Relaxed structures from a DFT study of these cases:
- bis(ethylcyclopentadienyl)ruthenium adsorbed on TiN(111), with a full layer of NH in the places of the next N
- the reaction N-H* + Ru(EtCp)2 → N-Ru(EtCp)* + EtCpH (Ru(EtCp)2 = bis(ethylcyclopentadienyl)ruthenium) on TiN(111), with a full layer of NH in the places of the next N

They can include metastable forms and reference structures, such as a clean host or a free molecule. Learned potentials proposed many of the starting structures, and made any amorphous part.

A slab (C14H30N48O12RuTi48), relaxed in r2SCAN+rVV10 with the first 48 atoms held:
153
Lattice="10.3475 0 0 -5.1737 8.9612 0 0 0 32.5" pbc="T T F"
O 1.725 0 6
O 6.898 0 6
O -0.862 1.494 6
O 4.312 1.494 6
O 1.725 2.987 6
O 6.898 2.987 6
O -0.862 4.481 6
O 4.312 4.481 6
O -3.449 5.974 6
O 1.725 5.974 6
O -0.862 7.468 6
O 4.312 7.468 6
Ti 3.449 0 6.95
Ti 8.623 0 6.95
Ti 0.862 1.494 6.95
Ti 6.036 1.494 6.95
Ti -1.725 2.987 6.95
Ti 3.449 2.987 6.95
Ti 0.862 4.481 6.95
Ti 6.036 4.481 6.95
Ti -1.725 5.974 6.95
Ti 3.449 5.974 6.95
Ti -4.312 7.468 6.95
Ti 0.862 7.468 6.95
N 0 0 8.17
N 5.174 0 8.17
N 2.587 1.494 8.17
N 7.761 1.494 8.17
N 0 2.987 8.17
N 5.174 2.987 8.17
N -2.587 4.481 8.17
N 2.587 4.481 8.17
N 0 5.974 8.17
N 5.174 5.974 8.17
N -2.587 7.468 8.17
N 2.587 7.468 8.17
Ti 1.725 0 9.389
Ti 6.898 0 9.389
Ti -0.862 1.494 9.389
Ti 4.312 1.494 9.389
Ti 1.725 2.987 9.389
Ti 6.898 2.987 9.389
Ti -0.862 4.481 9.389
Ti 4.312 4.481 9.389
Ti -3.449 5.974 9.389
Ti 1.725 5.974 9.389
Ti -0.862 7.468 9.389
Ti 4.312 7.468 9.389
N 3.45 0.002 10.609
N 8.623 0 10.61
N 0.863 1.496 10.611
N 6.036 1.495 10.612
N -1.725 2.988 10.612
N 3.45 2.988 10.612
N 0.863 4.48 10.612
N 6.036 4.48 10.613
N -1.725 5.974 10.611
N 3.45 5.973 10.611
N -4.311 7.467 10.609
N 0.863 7.468 10.609
Ti 0.002 0.001 11.829
Ti 2.586 1.493 11.834
Ti 7.761 1.494 11.834
Ti -0.001 2.988 11.836
Ti 5.173 2.989 11.842
Ti -2.583 4.48 11.838
Ti 2.59 4.48 11.841
Ti 0 5.975 11.834
Ti 5.173 5.976 11.836
Ti -2.586 7.471 11.828
Ti 2.585 7.47 11.83
Ti 0 8.96 11.83
N 1.725 0.002 13.047
N -3.448 5.974 13.047
N -0.862 7.468 13.048
N 4.311 7.467 13.046
N 1.724 8.96 13.048
N -0.862 1.496 13.051
N 4.311 1.495 13.052
N 1.727 2.987 13.055
N 6.901 2.987 13.056
N -0.863 4.478 13.057
N 4.311 4.48 13.062
N 1.725 5.974 13.051
Ti 3.454 0.003 14.275
Ti 0.864 1.495 14.281
Ti 6.04 1.488 14.282
Ti 3.448 2.988 14.306
Ti 8.616 2.989 14.304
Ti 0.852 4.482 14.284
Ti 6.029 4.479 14.291
Ti -1.725 5.98 14.281
Ti 3.45 5.972 14.29
Ti -4.302 7.476 14.27
Ti 0.868 7.467 14.281
Ti 3.459 8.955 14.273
N 7.762 1.485 15.35
N 5.179 5.982 15.347
N 2.587 1.491 15.36
N -0.002 2.985 15.363
N 5.177 2.98 15.359
N 2.58 4.482 15.36
N 7.756 4.486 15.358
N 0.001 5.979 15.353
N -2.586 7.468 15.358
N 2.591 7.468 15.357
N -5.171 8.96 15.352
N 0.002 8.959 15.356
H 5.217 6.116 16.35
H 10.344 0.002 16.366
H 7.796 1.375 16.356
H 2.581 1.465 16.375
H 0.022 2.948 16.377
H 5.265 2.912 16.369
H 2.509 4.496 16.372
H -2.643 4.58 16.367
H -0.005 6.002 16.366
H -2.573 7.495 16.372
H 2.564 7.465 16.371
H -0.045 8.945 16.369
H 4.476 4.579 17.271
H 7.939 2.991 17.565
H -0.662 4.589 17.954
H 6.38 0.863 18.088
H 6.272 6.536 18.126
H 4.036 7.648 18.083
C 4.403 4.466 18.343
H -2.04 5.631 18.307
H 3.159 2.617 18.549
C 7.634 2.663 18.549
C -1.12 5.216 18.724
C 6.806 1.53 18.824
H 5.248 8.742 18.762
H -0.436 6.043 18.928
C 4.716 7.801 18.925
C 3.699 3.426 19.02
C 5.691 6.626 19.051
C 4.982 5.338 19.322
Ru 5.809 3.321 19.57
C 7.999 3.275 19.79
H 4.11 7.909 19.827
H -3.936 6.822 19.851
C -1.402 4.418 19.989
C 6.654 1.433 20.241
C 3.835 3.643 20.425
H -0.456 4.019 20.376
C 4.622 4.822 20.609
H 6.087 0.681 20.769
C 7.382 2.51 20.832
H -1.794 5.076 20.772
H 3.419 3.028 21.208
H 4.901 5.258 21.558
H 7.468 2.712 21.89

A slab (C14H30N48O12RuTi48), relaxed in r2SCAN+rVV10 with the first 48 atoms held:
153
Lattice="10.3475 0 0 -5.1737 8.9612 0 0 0 32.5" pbc="T T F"
O 1.725 0 6
O 6.898 0 6
O -0.862 1.494 6
O 4.312 1.494 6
O 1.725 2.987 6
O 6.898 2.987 6
O -0.862 4.481 6
O 4.312 4.481 6
O -3.449 5.974 6
O 1.725 5.974 6
O -0.862 7.468 6
O 4.312 7.468 6
Ti 3.449 0 6.95
Ti 8.623 0 6.95
Ti 0.862 1.494 6.95
Ti 6.036 1.494 6.95
Ti -1.725 2.987 6.95
Ti 3.449 2.987 6.95
Ti 0.862 4.481 6.95
Ti 6.036 4.481 6.95
Ti -1.725 5.974 6.95
Ti 3.449 5.974 6.95
Ti -4.312 7.468 6.95
Ti 0.862 7.468 6.95
N 0 0 8.17
N 5.174 0 8.17
N 2.587 1.494 8.17
N 7.761 1.494 8.17
N 0 2.987 8.17
N 5.174 2.987 8.17
N -2.587 4.481 8.17
N 2.587 4.481 8.17
N 0 5.974 8.17
N 5.174 5.974 8.17
N -2.587 7.468 8.17
N 2.587 7.468 8.17
Ti 1.725 0 9.389
Ti 6.898 0 9.389
Ti -0.862 1.494 9.389
Ti 4.312 1.494 9.389
Ti 1.725 2.987 9.389
Ti 6.898 2.987 9.389
Ti -0.862 4.481 9.389
Ti 4.312 4.481 9.389
Ti -3.449 5.974 9.389
Ti 1.725 5.974 9.389
Ti -0.862 7.468 9.389
Ti 4.312 7.468 9.389
N 3.449 0.001 10.613
N 8.623 0.001 10.61
N 0.863 1.494 10.612
N 6.035 1.494 10.611
N -1.725 2.988 10.61
N 3.45 2.987 10.612
N 0.863 4.48 10.61
N 6.036 4.481 10.612
N -1.725 5.975 10.61
N 3.451 5.974 10.61
N -4.31 7.468 10.611
N 0.862 7.469 10.609
Ti 0 0 11.835
Ti 5.175 0.001 11.835
Ti 2.589 1.495 11.843
Ti 7.763 1.496 11.832
Ti -0.002 2.988 11.833
Ti 5.173 2.986 11.84
Ti -2.585 4.483 11.832
Ti 2.588 4.483 11.835
Ti 0 5.976 11.828
Ti 5.174 5.976 11.834
Ti -2.589 7.465 11.837
Ti 2.586 7.466 11.828
N 6.899 0.001 13.046
N -0.864 4.482 13.048
N 1.726 5.974 13.047
N -0.863 7.467 13.049
N -0.863 1.495 13.051
N 4.311 1.495 13.061
N 1.726 2.986 13.054
N 6.9 2.987 13.05
N 4.309 4.48 13.054
N -3.448 5.977 13.054
N 4.313 7.466 13.05
N -3.45 8.96 13.056
Ti 3.452 0.003 14.291
Ti 8.616 -0.001 14.274
Ti 0.856 1.494 14.29
Ti 6.031 1.493 14.289
Ti 3.449 2.989 14.308
Ti 8.614 2.984 14.287
Ti 0.863 4.479 14.268
Ti 6.041 4.49 14.272
Ti -1.718 5.974 14.286
Ti 3.455 5.977 14.285
Ti -4.304 7.472 14.297
Ti 0.867 7.458 14.272
N -0.003 2.988 15.348
N 0.005 8.953 15.348
N 2.581 1.494 15.36
N 7.757 1.491 15.359
N 5.178 2.993 15.355
N -2.585 4.479 15.359
N 2.584 4.484 15.357
N 0.003 5.971 15.357
N 5.175 5.976 15.361
N -2.582 7.468 15.363
N 2.585 7.468 15.356
N 5.169 8.96 15.35
H 2.525 1.451 16.375
H 7.756 1.479 16.374
H -0.022 3.082 16.356
H 5.258 3.072 16.362
H -2.584 4.503 16.373
H 2.538 4.526 16.369
H 0.016 5.958 16.372
H 5.172 5.957 16.375
H -2.526 7.494 16.377
H 2.589 7.474 16.371
H 0.091 8.871 16.354
H 5.081 8.929 16.359
H 4.376 1.482 17.255
H 0.594 1.561 17.584
H -4.071 7.91 17.956
H 3.607 3.944 18.057
H -0.598 3.735 18.234
H 6.095 4.138 18.236
C 4.406 1.332 18.325
H 1.155 3.969 18.286
C 0.73 1.081 18.541
H -0.387 8.092 18.523
C -4.172 8.651 18.737
H 5.309 5.611 18.825
C 0.236 4.032 18.876
C 4.626 0.09 18.994
C 4.093 3.818 19.03
C 5.443 4.543 19.015
H 0.08 5.076 19.153
C 4.237 2.358 19.31
Ru 2.661 0.853 19.546
C 0.661 1.716 19.822
H 3.437 4.277 19.776
H 5.958 4.43 19.971
C 0.313 3.146 20.112
C -4.073 8.418 20.142
C 4.593 0.339 20.401
C 4.355 1.735 20.594
H -0.655 3.168 20.627
H -3.879 7.468 20.616
C 0.897 0.704 20.808
H 1.04 3.553 20.821
H -0.444 8.565 21.18
H 4.282 2.24 21.546
H 0.901 0.861 21.876

A slab (C14H30N48O12RuTi48), relaxed in r2SCAN+rVV10 with the first 48 atoms held:
153
Lattice="10.3475 0 0 -5.1737 8.9612 0 0 0 32.5" pbc="T T F"
O 1.725 0 6
O 6.898 0 6
O -0.862 1.494 6
O 4.312 1.494 6
O 1.725 2.987 6
O 6.898 2.987 6
O -0.862 4.481 6
O 4.312 4.481 6
O -3.449 5.974 6
O 1.725 5.974 6
O -0.862 7.468 6
O 4.312 7.468 6
Ti 3.449 0 6.95
Ti 8.623 0 6.95
Ti 0.862 1.494 6.95
Ti 6.036 1.494 6.95
Ti -1.725 2.987 6.95
Ti 3.449 2.987 6.95
Ti 0.862 4.481 6.95
Ti 6.036 4.481 6.95
Ti -1.725 5.974 6.95
Ti 3.449 5.974 6.95
Ti -4.312 7.468 6.95
Ti 0.862 7.468 6.95
N 0 0 8.17
N 5.174 0 8.17
N 2.587 1.494 8.17
N 7.761 1.494 8.17
N 0 2.987 8.17
N 5.174 2.987 8.17
N -2.587 4.481 8.17
N 2.587 4.481 8.17
N 0 5.974 8.17
N 5.174 5.974 8.17
N -2.587 7.468 8.17
N 2.587 7.468 8.17
Ti 1.725 0 9.389
Ti 6.898 0 9.389
Ti -0.862 1.494 9.389
Ti 4.312 1.494 9.389
Ti 1.725 2.987 9.389
Ti 6.898 2.987 9.389
Ti -0.862 4.481 9.389
Ti 4.312 4.481 9.389
Ti -3.449 5.974 9.389
Ti 1.725 5.974 9.389
Ti -0.862 7.468 9.389
Ti 4.312 7.468 9.389
N 3.449 -0.001 10.612
N 8.624 0 10.61
N 0.864 1.493 10.611
N 6.036 1.494 10.61
N -1.724 2.988 10.61
N 3.45 2.987 10.61
N 0.862 4.481 10.61
N 6.036 4.482 10.611
N -1.725 5.975 10.612
N 3.45 5.975 10.611
N -4.31 7.468 10.613
N 0.862 7.468 10.611
Ti 0 0.001 11.835
Ti 5.175 0 11.836
Ti 2.586 1.496 11.836
Ti 7.761 1.496 11.829
Ti -0.001 2.987 11.83
Ti 5.173 2.987 11.831
Ti -2.587 4.479 11.836
Ti 2.589 4.479 11.831
Ti 0 5.976 11.837
Ti 5.173 5.976 11.836
Ti -2.586 7.469 11.843
Ti 2.59 7.469 11.833
N 6.899 0 13.048
N -0.863 1.495 13.049
N 1.726 2.985 13.049
N 6.9 2.987 13.049
N 4.31 4.479 13.05
N 1.726 5.976 13.047
N 1.725 0 13.056
N 4.31 1.494 13.052
N -0.864 4.48 13.051
N -3.449 5.976 13.055
N -0.862 7.468 13.06
N 4.312 7.468 13.054
Ti 3.453 0.001 14.296
Ti 8.618 0.001 14.279
Ti 0.869 1.492 14.282
Ti 6.042 1.503 14.271
Ti -1.719 2.986 14.288
Ti 3.455 2.989 14.29
Ti 0.865 4.472 14.268
Ti 6.036 4.485 14.277
Ti -1.724 5.975 14.299
Ti 3.44 5.977 14.284
Ti 0.858 7.47 14.29
Ti 6.03 7.471 14.296
N 0.005 5.969 15.347
N -0.003 0.005 15.357
N 5.179 0.007 15.354
N 2.589 1.495 15.363
N 7.761 1.494 15.358
N 0.002 2.986 15.357
N 5.177 2.99 15.357
N 2.583 4.482 15.354
N 7.76 4.479 15.356
N 5.17 5.973 15.351
N -2.589 7.468 15.36
N 2.583 7.468 15.36
H 5.251 0.088 16.362
H 10.279 0.086 16.365
H 2.584 1.474 16.378
H 7.756 1.491 16.373
H 0.012 2.986 16.372
H 5.191 2.983 16.372
H 2.572 4.459 16.368
H 7.729 4.462 16.369
H 0.102 5.88 16.351
H 5.116 5.915 16.361
H -2.606 7.471 16.376
H 2.581 7.483 16.375
H -0.753 7.424 17.291
H 5.913 7.501 17.419
H -1.195 4.752 17.833
H 6.212 4.783 17.926
H 3.752 5.374 18.054
H 4.033 3.657 18.379
H 0.442 4.673 18.438
C -0.731 7.437 18.371
C 5.974 7.513 18.498
C -0.598 4.864 18.744
H 4.456 0.667 18.847
C 4.215 4.67 18.751
C 5.716 4.952 18.889
H 0.91 0.739 18.978
C -0.701 6.281 19.216
C -0.708 8.605 19.194
H -1.018 2.823 19.343
C 5.963 6.355 19.34
C -4.291 8.676 19.323
H 6.157 4.248 19.599
Ru -2.509 7.462 19.633
H 3.712 4.778 19.714
C -1.012 3.825 19.776
H -2.012 4.04 20.157
H -0.327 3.814 20.626
C -0.669 6.75 20.569
C -0.673 8.179 20.556
C 6.043 6.819 20.694
C -4.248 8.246 20.684
H -0.648 8.821 21.423
H -0.639 6.13 21.452
H 6.044 6.189 21.571
H -4.186 8.886 21.551

A slab (C14H30N48O12RuTi48), relaxed in r2SCAN+rVV10 with the first 48 atoms held:
153
Lattice="10.3475 0 0 -5.1737 8.9612 0 0 0 32.5" pbc="T T F"
O 1.725 0 6
O 6.898 0 6
O -0.862 1.494 6
O 4.312 1.494 6
O 1.725 2.987 6
O 6.898 2.987 6
O -0.862 4.481 6
O 4.312 4.481 6
O -3.449 5.974 6
O 1.725 5.974 6
O -0.862 7.468 6
O 4.312 7.468 6
Ti 3.449 0 6.95
Ti 8.623 0 6.95
Ti 0.862 1.494 6.95
Ti 6.036 1.494 6.95
Ti -1.725 2.987 6.95
Ti 3.449 2.987 6.95
Ti 0.862 4.481 6.95
Ti 6.036 4.481 6.95
Ti -1.725 5.974 6.95
Ti 3.449 5.974 6.95
Ti -4.312 7.468 6.95
Ti 0.862 7.468 6.95
N 0 0 8.17
N 5.174 0 8.17
N 2.587 1.494 8.17
N 7.761 1.494 8.17
N 0 2.987 8.17
N 5.174 2.987 8.17
N -2.587 4.481 8.17
N 2.587 4.481 8.17
N 0 5.974 8.17
N 5.174 5.974 8.17
N -2.587 7.468 8.17
N 2.587 7.468 8.17
Ti 1.725 0 9.389
Ti 6.898 0 9.389
Ti -0.862 1.494 9.389
Ti 4.312 1.494 9.389
Ti 1.725 2.987 9.389
Ti 6.898 2.987 9.389
Ti -0.862 4.481 9.389
Ti 4.312 4.481 9.389
Ti -3.449 5.974 9.389
Ti 1.725 5.974 9.389
Ti -0.862 7.468 9.389
Ti 4.312 7.468 9.389
N 3.449 0 10.61
N 8.624 0.001 10.611
N 0.862 1.494 10.612
N 6.037 1.495 10.61
N -1.723 2.988 10.613
N 3.449 2.988 10.611
N 0.862 4.48 10.612
N 6.037 4.481 10.611
N -1.724 5.974 10.611
N 3.449 5.974 10.61
N -4.311 7.468 10.611
N 0.862 7.468 10.61
Ti 0.001 0.001 11.835
Ti 5.176 0.002 11.829
Ti 2.588 1.494 11.834
Ti 7.759 1.492 11.836
Ti 0.001 2.988 11.843
Ti 5.174 2.987 11.83
Ti -2.586 4.483 11.837
Ti 2.589 4.481 11.836
Ti 0 5.975 11.837
Ti 5.171 5.973 11.831
Ti -2.587 7.47 11.833
Ti 2.587 7.468 11.831
N 6.898 0.001 13.049
N 4.313 1.494 13.048
N -3.448 5.974 13.049
N -0.863 7.468 13.048
N 4.31 7.466 13.048
N 1.725 0.001 13.052
N -0.861 1.493 13.055
N 1.725 2.986 13.056
N 6.899 2.987 13.051
N -0.861 4.482 13.059
N 4.31 4.481 13.051
N 1.725 5.973 13.052
Ti 8.625 0.005 14.281
Ti 0.868 1.488 14.296
Ti 6.032 1.498 14.284
Ti -1.721 2.987 14.293
Ti 3.445 2.991 14.282
Ti 0.862 4.484 14.297
Ti 6.029 4.48 14.276
Ti -1.72 5.971 14.292
Ti 3.446 5.98 14.289
Ti -4.305 7.461 14.279
Ti 0.867 7.478 14.273
Ti -1.721 8.956 14.277
N 7.756 4.48 15.35
N 5.173 0.001 15.357
N 2.593 1.493 15.355
N 7.758 1.496 15.355
N 0.002 2.984 15.358
N 5.173 2.988 15.358
N 2.587 4.483 15.363
N 0.004 5.982 15.355
N 5.174 5.976 15.354
N -2.585 7.465 15.358
N 2.588 7.472 15.36
N 5.174 8.955 15.35
H 5.17 0.002 16.372
H 2.695 1.477 16.364
H 7.738 1.499 16.369
H 0.023 2.955 16.374
H 5.17 2.991 16.373
H 2.575 4.466 16.378
H 7.672 4.499 16.359
H 5.15 5.97 16.368
H 0.04 6.09 16.363
H -2.58 7.483 16.373
H 2.578 7.48 16.375
H 5.143 8.844 16.357
H -0.863 4.529 17.332
H 0.943 1.325 17.376
H 8.696 0.48 17.855
H 7.244 3.013 17.973
H 6.575 5.461 18.003
H 5.217 4.4 18.406
C -0.807 4.55 18.411
C 0.925 1.345 18.456
H 4.237 7.974 18.478
C 6.199 4.747 18.74
C 9.061 0.013 18.775
H 1.179 5.518 18.796
C 7.176 3.578 18.91
H 2.839 2.391 18.975
C 0.271 5.08 19.186
C -0.111 0.795 19.277
C 1.931 1.905 19.302
C -1.813 4.061 19.305
H 1.889 8.337 19.322
Ru 0.058 2.96 19.632
H 6.791 2.888 19.666
H 6.071 5.283 19.683
C 2.752 8.828 19.778
H 7.608 0.844 20.145
C 0.261 1.034 20.64
C -1.343 4.294 20.639
C -0.062 4.922 20.566
H 3.057 8.229 20.639
C 1.518 1.714 20.655
H 0.548 5.221 21.405
H -0.308 0.745 21.51
H 2.058 2.029 21.535
H -1.877 4.044 21.544

A slab (C14H30N48O12RuTi48), relaxed in r2SCAN+rVV10 with the first 48 atoms held:
153
Lattice="10.3475 0 0 -5.1737 8.9612 0 0 0 32.5" pbc="T T F"
O 1.725 0 6
O 6.898 0 6
O -0.862 1.494 6
O 4.312 1.494 6
O 1.725 2.987 6
O 6.898 2.987 6
O -0.862 4.481 6
O 4.312 4.481 6
O -3.449 5.974 6
O 1.725 5.974 6
O -0.862 7.468 6
O 4.312 7.468 6
Ti 3.449 0 6.95
Ti 8.623 0 6.95
Ti 0.862 1.494 6.95
Ti 6.036 1.494 6.95
Ti -1.725 2.987 6.95
Ti 3.449 2.987 6.95
Ti 0.862 4.481 6.95
Ti 6.036 4.481 6.95
Ti -1.725 5.974 6.95
Ti 3.449 5.974 6.95
Ti -4.312 7.468 6.95
Ti 0.862 7.468 6.95
N 0 0 8.17
N 5.174 0 8.17
N 2.587 1.494 8.17
N 7.761 1.494 8.17
N 0 2.987 8.17
N 5.174 2.987 8.17
N -2.587 4.481 8.17
N 2.587 4.481 8.17
N 0 5.974 8.17
N 5.174 5.974 8.17
N -2.587 7.468 8.17
N 2.587 7.468 8.17
Ti 1.725 0 9.389
Ti 6.898 0 9.389
Ti -0.862 1.494 9.389
Ti 4.312 1.494 9.389
Ti 1.725 2.987 9.389
Ti 6.898 2.987 9.389
Ti -0.862 4.481 9.389
Ti 4.312 4.481 9.389
Ti -3.449 5.974 9.389
Ti 1.725 5.974 9.389
Ti -0.862 7.468 9.389
Ti 4.312 7.468 9.389
N 3.45 0.001 10.612
N 8.623 0.002 10.612
N 0.862 1.494 10.611
N 6.037 1.493 10.613
N -1.724 2.987 10.612
N 3.45 2.986 10.611
N 0.862 4.481 10.611
N 6.037 4.479 10.61
N -1.724 5.975 10.61
N 3.449 5.975 10.609
N -4.311 7.469 10.61
N 0.862 7.47 10.611
Ti 0.004 0.002 11.835
Ti 5.176 0.002 11.84
Ti 2.585 1.494 11.836
Ti 7.761 1.494 11.844
Ti 0.002 2.987 11.836
Ti 5.173 2.988 11.837
Ti -2.586 4.484 11.834
Ti 2.589 4.482 11.829
Ti -0.002 5.975 11.832
Ti 5.173 5.974 11.825
Ti -2.588 7.468 11.831
Ti 2.586 7.466 11.833
N -0.863 4.483 13.05
N 4.311 4.479 13.047
N -3.449 5.974 13.048
N 1.724 5.975 13.047
N 4.312 7.467 13.044
N 1.723 0.002 13.054
N 6.897 0.001 13.06
N -0.859 1.494 13.056
N 4.313 1.495 13.055
N 1.724 2.984 13.053
N 6.898 2.986 13.055
N -0.862 7.467 13.051
Ti 3.441 0.001 14.279
Ti 8.62 0.002 14.283
Ti 0.852 1.49 14.306
Ti 6.035 1.497 14.309
Ti -1.724 2.996 14.285
Ti 3.443 2.984 14.284
Ti 0.869 4.488 14.273
Ti 6.039 4.48 14.278
Ti -1.715 5.98 14.287
Ti 3.457 5.968 14.271
Ti 0.87 7.474 14.292
Ti 6.038 7.461 14.274
N 2.595 7.462 15.349
N 5.168 0 15.359
N 2.585 1.494 15.363
N 7.764 1.5 15.359
N -0.001 2.994 15.354
N 5.17 2.992 15.355
N -2.586 4.485 15.356
N 2.588 4.483 15.355
N 0.004 5.976 15.355
N 5.173 5.975 15.356
N -2.586 7.467 15.356
N 5.17 8.951 15.356
H 2.576 1.489 16.378
H 7.867 1.534 16.369
H 5.142 3.009 16.368
H 0.026 3.111 16.36
H 2.601 4.481 16.37
H 7.727 4.529 16.368
H 0.022 5.983 16.369
H 5.175 5.968 16.371
H 2.662 7.369 16.356
H -2.595 7.471 16.371
H 5.121 8.813 16.359
H -0.089 8.938 16.37
H 1.797 8.917 17.291
H -0.002 1.453 17.46
H -1.573 3.653 17.965
H 6.385 2.607 18.07
H 0.786 4.482 18.109
H 4.821 1.898 18.42
C 1.806 8.839 18.369
C -0.055 1.402 18.538
H -0.339 5.77 18.567
H 2.739 6.832 18.734
C 5.796 2.14 18.868
C -1.089 3.757 18.943
C 0.042 4.786 18.851
H -4.301 8.376 19.005
C 2.302 7.737 19.131
C 6.467 0.864 19.272
C 0.408 0.325 19.355
C -0.6 2.418 19.388
H -1.854 4.118 19.636
H 5.183 4.068 19.645
Ru 8.606 0.569 19.65
H 0.553 4.893 19.81
C 5.59 3.124 20.012
H 6.535 3.333 20.518
C 2.103 8.035 20.513
C 6.656 0.358 20.6
C 0.155 0.668 20.719
C -0.465 1.956 20.738
H 4.894 2.728 20.753
H 2.371 7.403 21.345
H 6.376 0.861 21.513
H 0.392 0.064 21.58
H -0.775 2.498 21.619

A slab (C14H30N48O12RuTi48), relaxed in r2SCAN+rVV10 with the first 48 atoms held:
153
Lattice="10.3475 0 0 -5.1737 8.9612 0 0 0 32.5" pbc="T T F"
O 1.725 0 6
O 6.898 0 6
O -0.862 1.494 6
O 4.312 1.494 6
O 1.725 2.987 6
O 6.898 2.987 6
O -0.862 4.481 6
O 4.312 4.481 6
O -3.449 5.974 6
O 1.725 5.974 6
O -0.862 7.468 6
O 4.312 7.468 6
Ti 3.449 0 6.95
Ti 8.623 0 6.95
Ti 0.862 1.494 6.95
Ti 6.036 1.494 6.95
Ti -1.725 2.987 6.95
Ti 3.449 2.987 6.95
Ti 0.862 4.481 6.95
Ti 6.036 4.481 6.95
Ti -1.725 5.974 6.95
Ti 3.449 5.974 6.95
Ti -4.312 7.468 6.95
Ti 0.862 7.468 6.95
N 0 0 8.17
N 5.174 0 8.17
N 2.587 1.494 8.17
N 7.761 1.494 8.17
N 0 2.987 8.17
N 5.174 2.987 8.17
N -2.587 4.481 8.17
N 2.587 4.481 8.17
N 0 5.974 8.17
N 5.174 5.974 8.17
N -2.587 7.468 8.17
N 2.587 7.468 8.17
Ti 1.725 0 9.389
Ti 6.898 0 9.389
Ti -0.862 1.494 9.389
Ti 4.312 1.494 9.389
Ti 1.725 2.987 9.389
Ti 6.898 2.987 9.389
Ti -0.862 4.481 9.389
Ti 4.312 4.481 9.389
Ti -3.449 5.974 9.389
Ti 1.725 5.974 9.389
Ti -0.862 7.468 9.389
Ti 4.312 7.468 9.389
N 3.45 0.001 10.61
N 8.624 0 10.612
N 0.863 1.494 10.612
N 6.036 1.493 10.61
N -1.723 2.987 10.61
N 3.449 2.988 10.612
N 0.864 4.481 10.611
N 6.035 4.482 10.61
N -1.724 5.975 10.609
N 3.449 5.974 10.612
N -4.313 7.469 10.611
N 0.864 7.467 10.611
Ti 0.002 0.003 11.837
Ti 5.175 0.003 11.832
Ti 2.586 1.493 11.836
Ti 7.761 1.496 11.831
Ti 0 2.984 11.835
Ti 5.177 2.986 11.833
Ti -2.587 4.482 11.826
Ti 2.587 4.482 11.843
Ti 0 5.977 11.833
Ti 5.175 5.976 11.837
Ti -2.587 7.466 11.829
Ti 2.587 7.466 11.84
N 4.314 1.493 13.049
N 6.898 2.987 13.049
N -0.864 4.48 13.044
N -3.45 5.975 13.048
N -0.861 7.468 13.047
N 1.723 0.002 13.053
N 6.898 0 13.051
N -0.859 1.494 13.054
N 1.724 2.984 13.056
N 4.312 4.482 13.055
N 1.726 5.975 13.06
N 4.311 7.466 13.055
Ti 8.628 0.007 14.279
Ti 0.865 1.506 14.307
Ti 6.037 1.485 14.287
Ti 3.457 2.984 14.283
Ti 8.618 2.99 14.275
Ti 0.866 4.485 14.283
Ti 6.035 4.48 14.28
Ti -1.734 5.972 14.271
Ti 3.452 5.976 14.309
Ti -4.311 7.476 14.284
Ti 0.864 7.461 14.291
Ti -1.721 8.954 14.272
N -0.009 5.971 15.349
N 0.001 0.002 15.363
N 2.594 1.492 15.354
N 7.76 1.494 15.356
N -0.006 2.997 15.357
N 5.177 2.984 15.356
N -2.586 4.481 15.356
N 2.591 4.475 15.358
N 5.18 5.976 15.356
N -2.585 7.467 15.354
N 2.59 7.474 15.359
N -0.001 8.958 15.355
H 0.002 0.011 16.378
H 2.692 1.412 16.359
H 7.767 1.498 16.371
H 5.228 2.99 16.369
H -0.092 3.113 16.361
H 2.571 4.362 16.367
H 7.756 4.483 16.372
H -0.121 5.963 16.355
H 5.206 5.99 16.369
H -2.592 7.456 16.369
H 2.609 7.554 16.371
H -0.002 8.938 16.37
H 1.65 5.912 17.284
H 1.258 2.222 17.452
H 3.954 2.504 17.999
H 3.476 0.049 18.097
H 4.228 5.108 18.088
C 1.564 5.941 18.36
C 1.23 2.301 18.529
H 4.391 6.813 18.459
H 5.146 0.361 18.595
H -0.647 6.127 18.697
C 4.098 0.526 18.859
C 4.108 5.843 18.892
C 3.782 2.021 18.967
H -0.961 2.488 18.966
C 0.351 6.059 19.106
C 0.055 2.441 19.33
C 2.662 5.894 19.278
C 2.371 2.27 19.393
Ru 1.335 4.184 19.638
H 4.467 2.488 19.679
H 6.073 5.401 19.692
H 3.912 0.018 19.808
C 5.047 5.516 20.045
H 4.747 4.588 20.536
C 0.69 6.083 20.493
C 2.112 5.982 20.598
C 1.887 2.388 20.736
C 0.462 2.493 20.698
H 5.04 6.309 20.796
H -0.003 6.167 21.316
H 2.674 5.977 21.519
H 2.5 2.388 21.625
H -0.191 2.591 21.552
